Relaxed structures: Pm-3m TiIr3(100) on Fm-3m Cu(100)

4 cells of TiIr3(100) on 9 of Cu(100), with [001] along [011]; the film is strained by −1.4% and −1.4% in the plane and +1.2% along its normal. The learned potential PET-MAD placed the film on the substrate, for up to three pairs of terminations. DFT then relaxed up to 6 Å on each side of the interface, with the rest of the substrate held and the rest of the film rigid, and the same atoms of each slab alone.

The interface (63 Cu, 36 Ir and 12 Ti atoms), relaxed in r2SCAN+rVV10:
111
Lattice="7.5718 0 0 0 7.5718 0 0 0 35.84" pbc="T T F"
Cu 0 2.523 6.756
Cu 2.524 2.523 6.756
Cu 5.048 2.523 6.756
Cu 0 5.047 6.756
Cu 2.524 5.047 6.756
Cu 5.048 5.047 6.756
Cu 0 7.57 6.756
Cu 2.524 7.57 6.756
Cu 5.048 7.57 6.756
Cu 1.261 1.261 8.474
Cu 3.785 1.261 8.474
Cu 6.309 1.261 8.474
Cu 1.261 3.784 8.474
Cu 3.785 3.784 8.474
Cu 6.309 3.784 8.474
Cu 1.261 6.308 8.474
Cu 3.785 6.308 8.474
Cu 6.309 6.308 8.474
Cu 0.001 0.001 10.252
Cu 2.525 0.001 10.252
Cu 5.048 0.001 10.252
Cu 0.001 2.525 10.252
Cu 2.525 2.525 10.252
Cu 5.048 2.525 10.252
Cu 0.001 5.049 10.252
Cu 2.525 5.049 10.252
Cu 5.048 5.049 10.252
Cu 1.262 1.262 12.006
Cu 3.786 1.262 12.006
Cu 6.31 1.262 12.006
Cu 1.262 3.786 12.006
Cu 3.786 3.786 12.006
Cu 6.31 3.786 12.006
Cu 1.262 6.31 12.006
Cu 3.786 6.31 12.006
Cu 6.31 6.31 12.006
Cu 2.523 0 13.789
Cu 5.056 0 13.78
Cu 7.565 0 13.78
Cu 0.006 2.517 13.782
Cu 2.523 2.532 13.78
Cu 5.041 2.517 13.781
Cu 2.523 5.041 13.78
Cu 0.006 5.054 13.782
Cu 5.041 5.054 13.781
Cu 1.256 1.267 15.54
Cu 3.792 1.269 15.537
Cu 6.307 3.784 15.464
Cu 1.257 6.306 15.542
Cu 3.791 6.304 15.539
Cu 6.31 1.221 15.576
Cu 1.299 3.786 15.575
Cu 3.744 3.786 15.577
Cu 6.31 6.348 15.575
Cu 2.532 0.005 17.239
Cu 5.083 2.561 17.24
Cu 7.529 2.562 17.238
Cu 5.085 5.008 17.239
Cu 7.528 5.005 17.237
Cu 2.518 2.429 17.438
Cu 2.518 5.15 17.443
Cu 0.103 7.569 17.445
Cu 4.954 7.57 17.435
Ir 0.698 1.808 19.43
Ir 4.32 1.803 19.426
Ir 0.695 5.75 19.431
Ir 4.323 5.755 19.428
Ti 6.296 3.78 19.514
Ti 2.509 3.781 19.644
Ti 6.298 7.565 19.644
Ti 2.505 7.563 19.736
Ir 6.295 1.899 21.329
Ir 0.603 3.779 21.333
Ir 4.415 3.779 21.328
Ir 6.295 5.659 21.332
Ir 2.509 1.898 21.46
Ir 2.509 5.66 21.461
Ir 0.604 7.565 21.462
Ir 4.414 7.565 21.46
Ir 0.604 1.898 23.37
Ir 4.414 1.898 23.369
Ti 2.509 3.779 23.396
Ti 6.295 3.779 23.389
Ir 0.604 5.661 23.37
Ir 4.414 5.66 23.369
Ti 2.51 7.565 23.403
Ti 6.294 7.565 23.396
Ir 2.509 1.886 25.309
Ir 6.295 1.886 25.309
Ir 0.616 3.779 25.308
Ir 4.402 3.779 25.308
Ir 2.509 5.672 25.309
Ir 6.295 5.672 25.309
Ir 0.616 7.565 25.308
Ir 4.402 7.565 25.308
Ti 2.509 3.78 27.236
Ti 6.295 3.78 27.236
Ti 2.509 7.566 27.236
Ti 6.295 7.566 27.236
Ir 0.615 1.885 27.272
Ir 4.401 1.885 27.272
Ir 0.615 5.671 27.272
Ir 4.401 5.671 27.272
Ir 2.51 1.888 29.109
Ir 6.296 1.888 29.109
Ir 0.619 3.778 29.109
Ir 4.405 3.778 29.109
Ir 2.51 5.673 29.109
Ir 6.296 5.673 29.109
Ir 0.619 7.564 29.109
Ir 4.405 7.564 29.109

The strained slab of Pm-3m TiIr3(100) alone (36 Ir and 12 Ti atoms), relaxed in r2SCAN+rVV10:
48
Lattice="7.5718 0 0 0 7.5718 0 0 0 23.04" pbc="T T F"
Ir 0.613 1.884 6.723
Ir 4.399 1.884 6.723
Ir 0.613 5.67 6.723
Ir 4.399 5.67 6.723
Ti 2.506 3.779 6.843
Ti 6.292 3.779 6.843
Ti 2.506 7.565 6.843
Ti 6.292 7.565 6.843
Ir 2.506 1.885 8.64
Ir 6.291 1.885 8.64
Ir 0.613 3.778 8.64
Ir 4.399 3.778 8.64
Ir 2.506 5.671 8.64
Ir 6.291 5.671 8.64
Ir 0.613 7.564 8.64
Ir 4.399 7.564 8.64
Ir 0.613 1.886 10.588
Ir 4.399 1.886 10.588
Ti 2.506 3.779 10.632
Ti 6.292 3.779 10.632
Ir 0.613 5.671 10.588
Ir 4.399 5.671 10.588
Ti 2.506 7.565 10.632
Ti 6.292 7.565 10.632
Ir 2.506 1.885 12.531
Ir 6.291 1.885 12.531
Ir 0.612 3.779 12.53
Ir 4.398 3.779 12.53
Ir 2.506 5.671 12.531
Ir 6.291 5.671 12.531
Ir 0.612 7.565 12.53
Ir 4.398 7.565 12.53
Ir 0.612 1.885 14.495
Ir 4.398 1.885 14.495
Ti 2.506 3.78 14.459
Ti 6.292 3.78 14.459
Ir 0.612 5.671 14.495
Ir 4.398 5.671 14.495
Ti 2.506 7.565 14.459
Ti 6.292 7.565 14.459
Ir 2.506 1.887 16.332
Ir 6.292 1.887 16.332
Ir 0.616 3.777 16.332
Ir 4.402 3.777 16.332
Ir 2.506 5.673 16.332
Ir 6.292 5.673 16.332
Ir 0.616 7.563 16.332
Ir 4.402 7.563 16.332

The interface (63 Cu, 36 Ir and 12 Ti atoms), relaxed in r2SCAN+rVV10:
111
Lattice="7.5718 0 0 0 7.5718 0 0 0 35.84" pbc="T T F"
Cu 0 2.523 6.751
Cu 2.524 2.523 6.751
Cu 5.048 2.523 6.751
Cu 0 5.047 6.751
Cu 2.524 5.047 6.751
Cu 5.048 5.047 6.751
Cu 0 7.57 6.751
Cu 2.524 7.57 6.751
Cu 5.048 7.57 6.751
Cu 1.261 1.261 8.469
Cu 3.785 1.261 8.469
Cu 6.309 1.261 8.469
Cu 1.261 3.784 8.469
Cu 3.785 3.784 8.469
Cu 6.309 3.784 8.469
Cu 1.261 6.308 8.469
Cu 3.785 6.308 8.469
Cu 6.309 6.308 8.469
Cu 0.001 0.001 10.247
Cu 2.525 0.001 10.247
Cu 5.048 0.001 10.247
Cu 0.001 2.525 10.247
Cu 2.525 2.525 10.247
Cu 5.048 2.525 10.247
Cu 0.001 5.049 10.247
Cu 2.525 5.049 10.247
Cu 5.048 5.049 10.247
Cu 1.262 1.262 12.001
Cu 3.786 1.262 12.001
Cu 6.31 1.262 12.001
Cu 1.262 3.786 12.001
Cu 3.786 3.786 12.001
Cu 6.31 3.786 12.001
Cu 1.262 6.31 12.001
Cu 3.786 6.31 12.001
Cu 6.31 6.31 12.001
Cu 2.524 0.004 13.775
Cu 0.003 2.525 13.781
Cu 2.524 2.523 13.774
Cu 5.044 2.525 13.782
Cu 0 5.045 13.782
Cu 2.524 5.048 13.789
Cu 5.046 5.045 13.783
Cu 0.003 7.569 13.779
Cu 5.045 7.568 13.78
Cu 6.311 1.254 15.484
Cu 1.249 3.765 15.545
Cu 3.797 3.766 15.548
Cu 1.244 6.33 15.534
Cu 3.802 6.329 15.537
Cu 1.304 1.265 15.58
Cu 3.746 1.265 15.58
Cu 6.308 3.818 15.575
Cu 6.308 6.266 15.576
Cu 5.086 2.481 17.248
Cu 7.537 2.483 17.248
Cu 2.517 5.068 17.159
Cu 5.079 0.024 17.251
Cu 7.543 0.024 17.25
Cu 0.091 5.035 17.439
Cu 4.947 5.034 17.449
Cu 2.525 7.503 17.412
Cu 2.526 2.618 17.452
Ir 6.316 1.228 19.298
Ir 2.531 1.22 19.537
Ir 0.684 3.142 19.494
Ir 4.379 3.141 19.497
Ir 0.691 6.852 19.479
Ir 4.372 6.853 19.483
Ir 2.533 4.987 19.575
Ir 6.316 4.995 19.559
Ir 0.629 1.211 21.347
Ir 4.433 1.211 21.349
Ti 6.317 6.899 21.342
Ti 6.317 3.099 21.361
Ir 0.651 4.998 21.421
Ir 4.412 4.998 21.423
Ti 2.531 6.875 21.449
Ti 2.531 3.12 21.462
Ir 2.531 1.211 23.343
Ir 6.317 1.211 23.342
Ir 0.633 3.097 23.352
Ir 4.429 3.097 23.353
Ir 2.531 4.998 23.376
Ir 6.318 4.998 23.356
Ir 0.633 6.899 23.351
Ir 4.43 6.899 23.351
Ti 2.53 3.106 25.245
Ti 6.316 3.106 25.245
Ti 2.53 6.892 25.245
Ti 6.316 6.892 25.245
Ir 0.639 1.211 25.302
Ir 4.424 1.211 25.302
Ir 0.639 4.997 25.302
Ir 4.424 4.997 25.302
Ir 2.535 1.21 27.242
Ir 6.321 1.21 27.242
Ir 0.641 3.105 27.241
Ir 4.427 3.105 27.241
Ir 2.535 4.996 27.242
Ir 6.321 4.996 27.242
Ir 0.641 6.891 27.241
Ir 4.427 6.891 27.241
Ti 2.535 3.105 29.062
Ti 6.32 3.105 29.062
Ti 2.535 6.891 29.062
Ti 6.32 6.891 29.062
Ir 0.644 1.209 29.169
Ir 4.43 1.209 29.169
Ir 0.644 4.995 29.169
Ir 4.43 4.995 29.169

The strained slab of Pm-3m TiIr3(100) alone (36 Ir and 12 Ti atoms), relaxed in r2SCAN+rVV10:
48
Lattice="7.5718 0 0 0 7.5718 0 0 0 23.04" pbc="T T F"
Ir 2.528 1.206 6.677
Ir 6.314 1.206 6.677
Ir 0.634 3.099 6.678
Ir 4.42 3.099 6.678
Ir 2.528 4.992 6.677
Ir 6.314 4.992 6.677
Ir 0.634 6.885 6.678
Ir 4.42 6.885 6.678
Ir 0.634 1.207 8.56
Ir 4.42 1.207 8.56
Ti 2.527 3.1 8.57
Ti 6.313 3.1 8.57
Ir 0.634 4.992 8.56
Ir 4.42 4.992 8.56
Ti 2.527 6.886 8.57
Ti 6.313 6.886 8.57
Ir 2.527 1.207 10.513
Ir 6.313 1.207 10.513
Ir 0.634 3.099 10.513
Ir 4.42 3.099 10.513
Ir 2.527 4.992 10.513
Ir 6.313 4.992 10.513
Ir 0.634 6.885 10.513
Ir 4.42 6.885 10.513
Ti 2.526 3.101 12.407
Ti 6.312 3.101 12.407
Ti 2.526 6.887 12.407
Ti 6.312 6.887 12.407
Ir 0.635 1.206 12.465
Ir 4.42 1.206 12.465
Ir 0.635 4.992 12.465
Ir 4.42 4.992 12.465
Ir 2.531 1.205 14.405
Ir 6.317 1.205 14.405
Ir 0.637 3.1 14.404
Ir 4.423 3.1 14.404
Ir 2.531 4.991 14.405
Ir 6.317 4.991 14.405
Ir 0.637 6.886 14.404
Ir 4.423 6.886 14.404
Ti 2.531 3.1 16.225
Ti 6.316 3.1 16.225
Ti 2.531 6.886 16.225
Ti 6.316 6.886 16.225
Ir 0.64 1.204 16.332
Ir 4.426 1.204 16.332
Ir 0.64 4.99 16.332
Ir 4.426 4.99 16.332
